Relaxed surfaces of MgSiAs2 (I-42d)

Miller indices refer to the conventional cell with roughly a = 5.9 Å, c = 10.6 Å. A slab's termination, or an adsorbate's site, needn't be the most stable one. Unless it was free, the lattice is the bulk crystal's, which may come from another functional.

A (116) slab (28 As, 14 Mg and 14 Si atoms), relaxed in r2SCAN+rVV10 with the first 24 atoms held:
56
Lattice="8.3542 0 0 0 13.6129 0 0 0 24.5776" pbc="T T F"
Si 2.089 1.193 10.423
Mg 6.266 1.193 10.423
Si 0 8 10.423
Mg 4.177 8 10.423
As 6.114 3.775 10.772
As 4.329 10.582 10.772
As 2.241 3.495 10.891
As 8.202 10.302 10.891
Mg 0 4.154 12.055
Si 4.177 4.154 12.055
Mg 2.089 10.961 12.055
Si 6.266 10.961 12.055
As 0.152 6.736 12.404
As 1.937 13.543 12.404
As 4.025 6.456 12.522
As 6.418 13.263 12.522
Si 0 0.309 13.687
Mg 4.177 0.309 13.687
Si 2.089 7.116 13.687
Mg 6.266 7.116 13.687
As 4.329 2.891 14.035
As 6.114 9.698 14.035
As 8.202 2.611 14.154
As 2.241 9.418 14.154
As 4.398 4.886 7.213
As 6.045 11.693 7.213
As 8.135 4.519 7.448
As 2.308 11.325 7.448
Mg 3.626 2.487 7.616
Mg 6.817 9.293 7.616
Si 0.899 2.6 7.735
Si 1.19 9.406 7.735
Mg 2.191 5.13 8.596
Mg 8.252 11.937 8.596
Si 6.142 4.954 8.693
Si 4.301 11.761 8.693
As 0.141 0.904 9.18
As 1.948 7.71 9.18
As 4.039 0.48 9.265
As 6.404 7.286 9.265
Mg 2.086 3.276 15.342
Mg 0.002 10.083 15.342
Si 6.198 3.115 15.356
Si 4.245 9.922 15.356
As 6.178 5.435 15.842
As 1.741 5.909 15.752
As 4.265 12.242 15.842
As 0.347 12.716 15.752
Si 7.968 6.69 16.411
Si 2.475 13.497 16.411
Mg 4.056 6.718 16.634
Mg 6.387 13.525 16.634
As 3.009 1.871 17.404
As 5.492 2.158 17.449
As 7.434 8.677 17.404
As 4.951 8.964 17.449

A (103) slab (32 As, 16 Mg and 16 Si atoms), relaxed in r2SCAN+rVV10 with the first 26 atoms held:
64
Lattice="10.7479 0 0 3.2468 11.3597 0 0 0 26.4789" pbc="T T F"
As 5.742 2.967 11.07
As 7.366 8.646 11.07
Mg 7.389 0.96 11.34
Mg 9.012 6.64 11.34
As 9.729 2.051 11.72
As 11.353 7.731 11.72
Mg 2.015 5.568 12.1
Mg 3.639 11.248 12.1
As 2.85 0.721 12.369
As 4.473 6.401 12.369
Si 5.766 4.496 12.859
Si 7.389 10.176 12.859
As 7.988 5.173 13.239
As 9.611 10.853 13.239
Si 9.516 3.424 13.619
Si 11.14 9.104 13.619
As 11.62 4.359 14.11
As 13.244 10.038 14.11
Mg 2.519 2.352 14.379
Mg 4.142 8.032 14.379
As 4.859 3.443 14.759
As 6.483 9.123 14.759
Mg 6.269 1.28 15.139
Mg 7.893 6.96 15.139
As 8.728 2.113 15.409
As 10.351 7.793 15.409
As 6.131 1.997 7.506
As 10.283 1.786 7.805
As 12.17 7.295 8.037
Si 8.098 0.976 8.209
As 5.603 6.631 8.416
Si 9.928 7.035 8.541
Mg 1.462 0.104 8.559
As 4.261 0.628 8.635
Mg 3.267 5.623 8.716
Mg 6.604 4.322 9.001
Mg 8.558 9.496 8.993
As 9.196 4.964 9.218
As 10.889 10.511 9.454
Si 10.591 3.115 9.765
Si 12.408 8.771 9.829
As 2.137 3.702 10.087
As 3.864 9.51 10.172
Si 5.314 7.615 10.481
Si 3.705 1.955 10.562
Si 9.892 0.193 15.909
Si 11.599 5.812 16.002
As 1.363 0.943 16.336
As 3.112 6.57 16.33
Si 6.105 10.541 16.646
Si 4.706 4.82 16.713
As 8.297 11.266 17.015
As 6.877 5.63 17.265
Mg 8.787 3.708 17.494
Mg 9.71 9.168 17.452
Mg 3.061 8.724 17.839
As 11.91 10.734 17.797
Mg 1.754 3.08 17.861
Si 7.268 7.781 17.95
As 10.896 5.088 18.08
Si 5.668 1.697 18.249
As 5.518 9.225 18.481
As 4.25 3.511 18.658
As 7.866 1.498 18.958
